Relaxed structures: Fm-3m Ni(111) on P-3m1 La2O3(0001)

7 cells of Ni(111) on 3 of La2O3(0001), with [2-31] along [1-100]; the film is strained by +4.7% and +4.7% in the plane and −5.2% along its normal. The learned potential PET-MAD placed the film on the substrate, for up to three pairs of terminations. DFT then relaxed up to 6 Å on each side of the interface, with the rest of the substrate held and the rest of the film rigid, and the same atoms of each slab alone.

The interface (La18Ni42O27), relaxed in r2SCAN+rVV10:
87
Lattice="0 6.7967 0 -5.8861 -3.3984 0 0 0 40.96" pbc="T T F"
O -3.925 2.262 6.568
O -0.001 2.262 6.568
O -1.963 5.66 6.568
La -1.965 1.127 7.196
La -3.927 4.525 7.196
La -0.003 4.525 7.196
O -5.883 -3.392 8.731
O -3.922 0.007 8.731
O -1.959 3.405 8.731
La -1.965 -1.135 10.225
La -3.927 2.263 10.225
La -0.003 2.263 10.225
O -3.922 -2.265 10.898
O -5.884 1.134 10.898
O -1.96 1.134 10.898
O -1.962 -1.133 12.664
O -3.924 2.266 12.664
O 0 2.266 12.664
La -3.924 -2.266 13.322
La -1.962 1.133 13.322
La 0 4.531 13.322
O -3.924 0 14.813
O 0 0 14.813
O -1.962 3.398 14.813
La -1.962 -1.133 16.304
La -3.924 2.266 16.304
La 0 2.266 16.304
O -3.924 -2.266 16.962
O -1.962 1.133 16.962
O 0 4.531 16.962
O -5.882 -1.096 18.747
O -3.957 2.251 18.749
O -1.932 5.643 18.748
La -3.924 -2.265 19.396
La -1.961 1.133 19.392
La 0 4.531 19.435
O -3.781 -0.067 20.899
O -0.012 0.158 20.901
O -2.088 3.312 20.899
La -1.975 -1.116 22.367
La -0.005 2.247 22.371
La -3.901 2.273 22.363
O -5.882 1.135 22.577
O -3.922 -2.264 23.309
O -1.963 1.133 23.327
Ni -5.869 1.139 24.701
Ni -4.191 -0.837 24.924
Ni -4.994 3.589 24.919
Ni -2.535 4.071 24.924
Ni -1.637 -0.284 24.981
Ni -3.33 1.588 24.975
Ni -0.866 2.123 24.988
Ni -5.612 -0.31 26.8
Ni -4.751 2.078 26.798
Ni -1.359 5.039 26.793
Ni -3.1 0.15 26.891
Ni -0.513 0.644 26.895
Ni -2.243 2.639 26.896
Ni -3.91 4.535 26.907
Ni -5.318 -1.751 28.812
Ni -2.77 -1.298 28.813
Ni -4.488 0.65 28.799
Ni -1.953 1.139 28.811
Ni -3.651 3.062 28.811
Ni -1.106 3.58 28.801
Ni -0.264 5.982 28.799
Ni -4.19 -0.805 30.765
Ni -1.668 -0.32 30.765
Ni -5.872 1.136 30.765
Ni -3.349 1.622 30.765
Ni -0.827 2.107 30.765
Ni -5.031 3.564 30.765
Ni -2.509 4.049 30.765
Ni -5.592 -0.32 32.664
Ni -3.069 0.165 32.664
Ni -0.546 0.651 32.664
Ni -4.751 2.107 32.664
Ni -2.228 2.593 32.664
Ni -3.91 4.535 32.664
Ni -1.387 5.02 32.664
Ni -5.311 -1.776 34.562
Ni -2.789 -1.291 34.562
Ni -4.471 0.651 34.562
Ni -1.948 1.136 34.562
Ni -3.63 3.078 34.562
Ni -1.107 3.564 34.562
Ni -0.266 5.991 34.562

The strained slab of Fm-3m Ni(111) alone (Ni42), relaxed in r2SCAN+rVV10:
42
Lattice="0 6.7967 0 -5.8861 -3.3984 0 0 0 23.04" pbc="T T F"
Ni -4.187 -0.799 6.656
Ni -1.664 -0.314 6.656
Ni -5.868 1.143 6.656
Ni -3.346 1.628 6.656
Ni -0.823 2.114 6.656
Ni -5.027 3.57 6.656
Ni -2.505 4.056 6.656
Ni -3.91 -2.255 8.572
Ni -5.591 -0.313 8.572
Ni -3.069 0.172 8.572
Ni -0.546 0.658 8.572
Ni -4.751 2.114 8.572
Ni -2.228 2.6 8.572
Ni -1.387 5.027 8.572
Ni -5.31 -1.77 10.516
Ni -2.787 -1.285 10.516
Ni -4.469 0.657 10.516
Ni -1.946 1.143 10.516
Ni -3.628 3.085 10.516
Ni -1.105 3.57 10.516
Ni -0.265 5.998 10.516
Ni -4.188 -0.799 12.469
Ni -1.666 -0.313 12.469
Ni -5.87 1.143 12.469
Ni -3.347 1.629 12.469
Ni -0.825 2.114 12.469
Ni -5.029 3.57 12.469
Ni -2.506 4.056 12.469
Ni -3.908 -2.255 14.368
Ni -5.59 -0.313 14.368
Ni -3.067 0.172 14.368
Ni -0.544 0.658 14.368
Ni -4.749 2.114 14.368
Ni -2.226 2.599 14.368
Ni -1.385 5.027 14.368
Ni -5.309 -1.77 16.267
Ni -2.787 -1.284 16.267
Ni -4.468 0.658 16.267
Ni -1.946 1.143 16.267
Ni -3.628 3.085 16.267
Ni -1.105 3.57 16.267
Ni -0.264 5.998 16.267
